Relaxed structures from a DFT study of Mo(H2O)(NH2) adsorbed on Mo/N-terminated β-Mo2N(001)

They can include metastable forms and reference structures, such as a clean host or a free molecule. Learned potentials proposed many of the starting structures, and made any amorphous part.

A slab (H4Mo73N37O), relaxed in rev-vdW-DF2 with the first 72 atoms held:
115
Lattice="12.0037 0 0 -3.0009 9.0027 0 0 0 27.5" pbc="T T F"
Mo 1.511 1.5 6
Mo 7.512 1.5 6
Mo -1.49 4.501 6
Mo 4.511 4.501 6
Mo 1.51 7.502 6
Mo 7.512 7.502 6
N 0.01 0 6.094
N 6.012 0 6.094
N 3.011 3.001 6.094
N 9.013 3.001 6.094
N 0.01 6.002 6.094
N 6.012 6.002 6.094
Mo 4.511 1.5 6.189
Mo 10.513 1.5 6.189
Mo 1.511 4.501 6.189
Mo 7.512 4.501 6.189
Mo -1.49 7.502 6.189
Mo 4.511 7.502 6.189
Mo 3.011 0 7.997
Mo 9.013 0 7.997
Mo 0.01 3.001 7.997
Mo 6.012 3.001 7.997
Mo 3.011 6.002 7.997
Mo 9.013 6.002 7.997
N 1.511 1.5 8.091
N 7.512 1.5 8.091
N -1.49 4.501 8.091
N 4.511 4.501 8.091
N 1.51 7.502 8.091
N 7.512 7.502 8.091
Mo 0.01 0 8.185
Mo 6.012 0 8.185
Mo 3.011 3.001 8.185
Mo 9.013 3.001 8.185
Mo 0.01 6.002 8.185
Mo 6.012 6.002 8.185
Mo 4.511 1.5 9.993
Mo 10.513 1.5 9.993
Mo 1.511 4.501 9.993
Mo 7.512 4.501 9.993
Mo -1.49 7.502 9.993
Mo 4.511 7.502 9.993
N 3.011 0 10.088
N 9.013 0 10.088
N 0.01 3.001 10.088
N 6.012 3.001 10.088
N 3.011 6.002 10.088
N 9.013 6.002 10.088
Mo 1.511 1.5 10.182
Mo 7.512 1.5 10.182
Mo -1.49 4.501 10.182
Mo 4.511 4.501 10.182
Mo 1.51 7.502 10.182
Mo 7.512 7.502 10.182
Mo 0.01 0 11.99
Mo 6.012 0 11.99
Mo 3.011 3.001 11.99
Mo 9.013 3.001 11.99
Mo 0.01 6.002 11.99
Mo 6.012 6.002 11.99
N 4.511 1.5 12.084
N 10.513 1.5 12.084
N 1.511 4.501 12.084
N 7.512 4.501 12.084
N -1.49 7.502 12.084
N 4.511 7.502 12.084
Mo 3.011 0 12.178
Mo 9.013 0 12.178
Mo 0.01 3.001 12.178
Mo 6.012 3.001 12.178
Mo 3.011 6.002 12.178
Mo 9.013 6.002 12.178
N 5.99 0.009 14.03
N 2.997 3.029 14.05
N 0.017 0 14.055
N 9.021 2.981 14.054
N 0.007 6.005 14.054
N 6.022 5.997 14.068
Mo 7.536 7.468 14.132
Mo 1.504 1.511 14.155
Mo 7.496 1.48 14.169
Mo 10.571 1.555 14.237
Mo -1.478 4.492 14.156
Mo 4.521 4.514 14.159
Mo 1.521 7.516 14.154
Mo 4.487 7.51 14.22
Mo 4.502 1.528 14.253
Mo 1.474 4.48 14.26
Mo 7.517 4.491 14.251
Mo -1.496 7.5 14.261
Mo 2.991 0.001 15.99
Mo 0.006 2.995 15.992
Mo 3.023 2.965 16.04
Mo 6.021 3.024 16
Mo -0.031 5.996 16.05
Mo 9.011 5.987 15.994
Mo 6.015 8.921 16.037
Mo 0.02 0.015 16.055
Mo 9.02 3.032 16.052
Mo 3.048 6.025 16.059
Mo 5.942 6.101 16.085
Mo 3.059 8.938 16.147
N 1.505 1.516 16.338
N 7.517 1.57 16.313
N -1.479 4.488 16.343
N 4.52 4.473 16.296
N 1.429 7.512 16.29
N 7.582 7.481 16.283
Mo 4.423 7.944 17.833
N 3.377 6.183 18.198
H 7.529 1.431 18.59
H 3.807 5.323 18.553
H 2.524 6.38 18.739
O 7.881 0.687 19.14
H 8.855 0.8 19.09

A slab (H4Mo73N37O), relaxed in rev-vdW-DF2 with the first 72 atoms held:
115
Lattice="12.0037 0 0 -3.0009 9.0027 0 0 0 27.5" pbc="T T F"
Mo 1.511 1.5 6
Mo 7.512 1.5 6
Mo -1.49 4.501 6
Mo 4.511 4.501 6
Mo 1.51 7.502 6
Mo 7.512 7.502 6
N 0.01 0 6.094
N 6.012 0 6.094
N 3.011 3.001 6.094
N 9.013 3.001 6.094
N 0.01 6.002 6.094
N 6.012 6.002 6.094
Mo 4.511 1.5 6.189
Mo 10.513 1.5 6.189
Mo 1.511 4.501 6.189
Mo 7.512 4.501 6.189
Mo -1.49 7.502 6.189
Mo 4.511 7.502 6.189
Mo 3.011 0 7.997
Mo 9.013 0 7.997
Mo 0.01 3.001 7.997
Mo 6.012 3.001 7.997
Mo 3.011 6.002 7.997
Mo 9.013 6.002 7.997
N 1.511 1.5 8.091
N 7.512 1.5 8.091
N -1.49 4.501 8.091
N 4.511 4.501 8.091
N 1.51 7.502 8.091
N 7.512 7.502 8.091
Mo 0.01 0 8.185
Mo 6.012 0 8.185
Mo 3.011 3.001 8.185
Mo 9.013 3.001 8.185
Mo 0.01 6.002 8.185
Mo 6.012 6.002 8.185
Mo 4.511 1.5 9.993
Mo 10.513 1.5 9.993
Mo 1.511 4.501 9.993
Mo 7.512 4.501 9.993
Mo -1.49 7.502 9.993
Mo 4.511 7.502 9.993
N 3.011 0 10.088
N 9.013 0 10.088
N 0.01 3.001 10.088
N 6.012 3.001 10.088
N 3.011 6.002 10.088
N 9.013 6.002 10.088
Mo 1.511 1.5 10.182
Mo 7.512 1.5 10.182
Mo -1.49 4.501 10.182
Mo 4.511 4.501 10.182
Mo 1.51 7.502 10.182
Mo 7.512 7.502 10.182
Mo 0.01 0 11.99
Mo 6.012 0 11.99
Mo 3.011 3.001 11.99
Mo 9.013 3.001 11.99
Mo 0.01 6.002 11.99
Mo 6.012 6.002 11.99
N 4.511 1.5 12.084
N 10.513 1.5 12.084
N 1.511 4.501 12.084
N 7.512 4.501 12.084
N -1.49 7.502 12.084
N 4.511 7.502 12.084
Mo 3.011 0 12.178
Mo 9.013 0 12.178
Mo 0.01 3.001 12.178
Mo 6.012 3.001 12.178
Mo 3.011 6.002 12.178
Mo 9.013 6.002 12.178
N 5.991 0.017 14.047
N 9.009 2.999 14.019
N 5.996 6.007 14.042
Mo 7.548 1.476 14.063
N 3.008 3.008 14.053
Mo 4.48 4.537 14.103
N 0.001 5.999 14.07
N -2.987 8.996 14.064
Mo 4.435 1.44 14.233
Mo 1.521 1.5 14.168
Mo 7.572 4.54 14.23
Mo 10.478 4.495 14.188
Mo 1.491 7.521 14.165
Mo 4.51 7.517 14.248
Mo 7.518 7.476 14.156
Mo 10.504 1.494 14.264
Mo 1.515 4.514 14.268
Mo -1.464 7.523 14.264
Mo 3.011 0.023 15.998
Mo 0.02 3.004 15.985
Mo 2.997 6.019 15.997
Mo 3 8.949 16.048
Mo 5.995 8.98 15.971
Mo -0.004 0.026 16.053
Mo 2.971 2.986 16.06
Mo 8.999 3.075 16.126
Mo 8.939 5.935 16.057
Mo 0.039 6.003 16.067
Mo 6.137 6.015 16.08
N 7.526 1.438 16.192
Mo 6.083 3.066 16.191
N 4.439 4.55 16.22
N -1.44 4.515 16.334
N 7.547 7.551 16.331
N 1.5 1.494 16.358
N 1.475 7.525 16.353
Mo 6.934 4.208 17.943
N 8.724 3.176 18.261
H 4.384 4.504 18.503
H 8.576 2.256 18.697
H 9.483 3.658 18.756
O 5.13 4.783 19.096
H 5.067 5.763 19.115

A slab (H4Mo73N37O), relaxed in rev-vdW-DF2 with the first 72 atoms held:
115
Lattice="12.0037 0 0 -3.0009 9.0027 0 0 0 27.5" pbc="T T F"
Mo 1.511 1.5 6
Mo 7.512 1.5 6
Mo -1.49 4.501 6
Mo 4.511 4.501 6
Mo 1.51 7.502 6
Mo 7.512 7.502 6
N 0.01 0 6.094
N 6.012 0 6.094
N 3.011 3.001 6.094
N 9.013 3.001 6.094
N 0.01 6.002 6.094
N 6.012 6.002 6.094
Mo 4.511 1.5 6.189
Mo 10.513 1.5 6.189
Mo 1.511 4.501 6.189
Mo 7.512 4.501 6.189
Mo -1.49 7.502 6.189
Mo 4.511 7.502 6.189
Mo 3.011 0 7.997
Mo 9.013 0 7.997
Mo 0.01 3.001 7.997
Mo 6.012 3.001 7.997
Mo 3.011 6.002 7.997
Mo 9.013 6.002 7.997
N 1.511 1.5 8.091
N 7.512 1.5 8.091
N -1.49 4.501 8.091
N 4.511 4.501 8.091
N 1.51 7.502 8.091
N 7.512 7.502 8.091
Mo 0.01 0 8.185
Mo 6.012 0 8.185
Mo 3.011 3.001 8.185
Mo 9.013 3.001 8.185
Mo 0.01 6.002 8.185
Mo 6.012 6.002 8.185
Mo 4.511 1.5 9.993
Mo 10.513 1.5 9.993
Mo 1.511 4.501 9.993
Mo 7.512 4.501 9.993
Mo -1.49 7.502 9.993
Mo 4.511 7.502 9.993
N 3.011 0 10.088
N 9.013 0 10.088
N 0.01 3.001 10.088
N 6.012 3.001 10.088
N 3.011 6.002 10.088
N 9.013 6.002 10.088
Mo 1.511 1.5 10.182
Mo 7.512 1.5 10.182
Mo -1.49 4.501 10.182
Mo 4.511 4.501 10.182
Mo 1.51 7.502 10.182
Mo 7.512 7.502 10.182
Mo 0.01 0 11.99
Mo 6.012 0 11.99
Mo 3.011 3.001 11.99
Mo 9.013 3.001 11.99
Mo 0.01 6.002 11.99
Mo 6.012 6.002 11.99
N 4.511 1.5 12.084
N 10.513 1.5 12.084
N 1.511 4.501 12.084
N 7.512 4.501 12.084
N -1.49 7.502 12.084
N 4.511 7.502 12.084
Mo 3.011 0 12.178
Mo 9.013 0 12.178
Mo 0.01 3.001 12.178
Mo 6.012 3.001 12.178
Mo 3.011 6.002 12.178
Mo 9.013 6.002 12.178
N 3.019 2.982 14.03
N 3.031 8.986 14.049
N -0.001 0.015 14.052
Mo 7.529 1.493 14.148
N 9.02 3.005 14.054
N 0.002 6.008 14.067
N 6.012 5.992 14.058
Mo 1.487 7.512 14.13
Mo 1.518 1.52 14.156
Mo 4.527 1.476 14.248
Mo -1.494 4.521 14.162
Mo 1.517 4.48 14.219
Mo 4.5 4.479 14.165
Mo 7.502 7.509 14.155
Mo 4.579 7.551 14.241
Mo 10.482 1.474 14.26
Mo 7.517 4.507 14.262
Mo -1.488 7.514 14.254
Mo 6.02 0.015 16.043
Mo 6.02 2.999 15.996
Mo 8.972 3 16.049
Mo 2.944 5.994 16.044
Mo 9.017 6.008 15.996
Mo 0.009 8.99 15.995
Mo 6.013 9 15.99
Mo 9.016 8.955 16.044
Mo 0.021 3.049 16.065
Mo 2.938 3.029 16.14
Mo 0.116 5.94 16.082
Mo 6.039 6.016 16.06
N 1.5 1.428 16.297
N 7.524 1.485 16.332
N 4.587 4.488 16.3
N 10.467 4.529 16.293
N 7.505 7.511 16.343
N 1.512 7.557 16.287
Mo 1.959 4.412 17.827
N 0.182 3.394 18.202
H -0.674 3.833 18.555
H 0.37 2.543 18.75
H 4.413 4.328 18.763
H 3.884 5.775 18.959
O 3.68 4.837 19.183

A slab (H4Mo73N37O), relaxed in rev-vdW-DF2 with the first 72 atoms held:
115
Lattice="12.0037 0 0 -3.0009 9.0027 0 0 0 27.5" pbc="T T F"
Mo 1.511 1.5 6
Mo 7.512 1.5 6
Mo -1.49 4.501 6
Mo 4.511 4.501 6
Mo 1.51 7.502 6
Mo 7.512 7.502 6
N 0.01 0 6.094
N 6.012 0 6.094
N 3.011 3.001 6.094
N 9.013 3.001 6.094
N 0.01 6.002 6.094
N 6.012 6.002 6.094
Mo 4.511 1.5 6.189
Mo 10.513 1.5 6.189
Mo 1.511 4.501 6.189
Mo 7.512 4.501 6.189
Mo -1.49 7.502 6.189
Mo 4.511 7.502 6.189
Mo 3.011 0 7.997
Mo 9.013 0 7.997
Mo 0.01 3.001 7.997
Mo 6.012 3.001 7.997
Mo 3.011 6.002 7.997
Mo 9.013 6.002 7.997
N 1.511 1.5 8.091
N 7.512 1.5 8.091
N -1.49 4.501 8.091
N 4.511 4.501 8.091
N 1.51 7.502 8.091
N 7.512 7.502 8.091
Mo 0.01 0 8.185
Mo 6.012 0 8.185
Mo 3.011 3.001 8.185
Mo 9.013 3.001 8.185
Mo 0.01 6.002 8.185
Mo 6.012 6.002 8.185
Mo 4.511 1.5 9.993
Mo 10.513 1.5 9.993
Mo 1.511 4.501 9.993
Mo 7.512 4.501 9.993
Mo -1.49 7.502 9.993
Mo 4.511 7.502 9.993
N 3.011 0 10.088
N 9.013 0 10.088
N 0.01 3.001 10.088
N 6.012 3.001 10.088
N 3.011 6.002 10.088
N 9.013 6.002 10.088
Mo 1.511 1.5 10.182
Mo 7.512 1.5 10.182
Mo -1.49 4.501 10.182
Mo 4.511 4.501 10.182
Mo 1.51 7.502 10.182
Mo 7.512 7.502 10.182
Mo 0.01 0 11.99
Mo 6.012 0 11.99
Mo 3.011 3.001 11.99
Mo 9.013 3.001 11.99
Mo 0.01 6.002 11.99
Mo 6.012 6.002 11.99
N 4.511 1.5 12.084
N 10.513 1.5 12.084
N 1.511 4.501 12.084
N 7.512 4.501 12.084
N -1.49 7.502 12.084
N 4.511 7.502 12.084
Mo 3.011 0 12.178
Mo 9.013 0 12.178
Mo 0.01 3.001 12.178
Mo 6.012 3.001 12.178
Mo 3.011 6.002 12.178
Mo 9.013 6.002 12.178
N 6.025 5.973 14.05
N 3.033 8.994 14.03
N 0.003 0 14.055
Mo 1.487 1.534 14.132
N 3.001 3.005 14.068
N 9.016 2.998 14.054
N 0.003 6.022 14.055
Mo 4.535 1.493 14.219
Mo 7.502 1.486 14.154
Mo -1.502 4.511 14.155
Mo 4.502 4.488 14.16
Mo -1.548 7.447 14.237
Mo 1.526 7.523 14.172
Mo 7.519 7.491 14.155
Mo 10.519 1.502 14.26
Mo 1.506 4.512 14.251
Mo 7.549 4.522 14.26
Mo 4.521 7.474 14.253
Mo 3.007 0.083 16.037
Mo 0.012 3.015 15.994
Mo 9.054 3.007 16.049
Mo 3.003 5.978 15.999
Mo 6 6.038 16.04
Mo 9.017 6.007 15.992
Mo 6.031 9.002 15.99
Mo 5.961 0.066 16.148
Mo 3.081 2.902 16.085
Mo 5.976 2.978 16.058
Mo 0.002 5.97 16.052
Mo 9.002 8.987 16.054
N 1.441 1.521 16.282
N 7.594 1.49 16.289
N -1.502 4.514 16.343
N 4.504 4.529 16.296
N 1.507 7.429 16.319
N 7.518 7.486 16.338
Mo 4.6 1.062 17.836
N 5.65 2.82 18.198
H 1.45 7.575 18.529
H 5.22 3.68 18.553
H 6.504 2.623 18.737
H 0.172 8.213 19.14
O 1.148 8.307 19.127

A slab (H4Mo73N37O), relaxed in rev-vdW-DF2 with the first 72 atoms held:
115
Lattice="12.0037 0 0 -3.0009 9.0027 0 0 0 27.5" pbc="T T F"
Mo 1.511 1.5 6
Mo 7.512 1.5 6
Mo -1.49 4.501 6
Mo 4.511 4.501 6
Mo 1.51 7.502 6
Mo 7.512 7.502 6
N 0.01 0 6.094
N 6.012 0 6.094
N 3.011 3.001 6.094
N 9.013 3.001 6.094
N 0.01 6.002 6.094
N 6.012 6.002 6.094
Mo 4.511 1.5 6.189
Mo 10.513 1.5 6.189
Mo 1.511 4.501 6.189
Mo 7.512 4.501 6.189
Mo -1.49 7.502 6.189
Mo 4.511 7.502 6.189
Mo 3.011 0 7.997
Mo 9.013 0 7.997
Mo 0.01 3.001 7.997
Mo 6.012 3.001 7.997
Mo 3.011 6.002 7.997
Mo 9.013 6.002 7.997
N 1.511 1.5 8.091
N 7.512 1.5 8.091
N -1.49 4.501 8.091
N 4.511 4.501 8.091
N 1.51 7.502 8.091
N 7.512 7.502 8.091
Mo 0.01 0 8.185
Mo 6.012 0 8.185
Mo 3.011 3.001 8.185
Mo 9.013 3.001 8.185
Mo 0.01 6.002 8.185
Mo 6.012 6.002 8.185
Mo 4.511 1.5 9.993
Mo 10.513 1.5 9.993
Mo 1.511 4.501 9.993
Mo 7.512 4.501 9.993
Mo -1.49 7.502 9.993
Mo 4.511 7.502 9.993
N 3.011 0 10.088
N 9.013 0 10.088
N 0.01 3.001 10.088
N 6.012 3.001 10.088
N 3.011 6.002 10.088
N 9.013 6.002 10.088
Mo 1.511 1.5 10.182
Mo 7.512 1.5 10.182
Mo -1.49 4.501 10.182
Mo 4.511 4.501 10.182
Mo 1.51 7.502 10.182
Mo 7.512 7.502 10.182
Mo 0.01 0 11.99
Mo 6.012 0 11.99
Mo 3.011 3.001 11.99
Mo 9.013 3.001 11.99
Mo 0.01 6.002 11.99
Mo 6.012 6.002 11.99
N 4.511 1.5 12.084
N 10.513 1.5 12.084
N 1.511 4.501 12.084
N 7.512 4.501 12.084
N -1.49 7.502 12.084
N 4.511 7.502 12.084
Mo 3.011 0 12.178
Mo 9.013 0 12.178
Mo 0.01 3.001 12.178
Mo 6.012 3.001 12.178
Mo 3.011 6.002 12.178
Mo 9.013 6.002 12.178
N 6.004 0.017 14.046
N 3.008 3.008 14.049
N 0.011 6.003 14.045
N -2.976 8.987 14.043
Mo 1.526 1.493 14.148
Mo 7.545 1.486 14.149
N 9.028 2.993 14.073
Mo -1.487 4.479 14.147
Mo 4.49 4.54 14.142
N 6.003 6.012 14.074
Mo 1.503 7.512 14.148
Mo 4.454 1.452 14.246
Mo 7.522 4.508 14.226
Mo -1.437 7.546 14.247
Mo 7.493 7.5 14.151
Mo 10.509 1.488 14.252
Mo 1.513 4.503 14.254
Mo 4.513 7.513 14.25
Mo 5.984 2.986 15.923
Mo -0.001 0.046 16.032
Mo 3.023 0.012 15.992
Mo 9.019 0.004 15.988
Mo 0.013 3.009 15.988
Mo 0.057 6.005 16.04
Mo 3.019 6.003 15.988
Mo 9.041 6.017 16.011
Mo 3 8.963 16.045
Mo 2.967 2.976 16.055
Mo 8.871 3.112 16.159
Mo 6.142 5.878 16.157
N 1.505 1.485 16.33
N 7.502 1.453 16.283
N -1.429 4.486 16.275
N 4.456 4.504 16.269
N 1.505 7.505 16.326
N 7.51 7.554 16.285
Mo 7.512 4.496 17.821
N 8.936 5.912 18.175
H 6.154 1.986 18.318
O 5.995 2.972 18.301
H 5.005 3.103 18.316
H 9.832 5.619 18.583
H 8.651 6.811 18.583
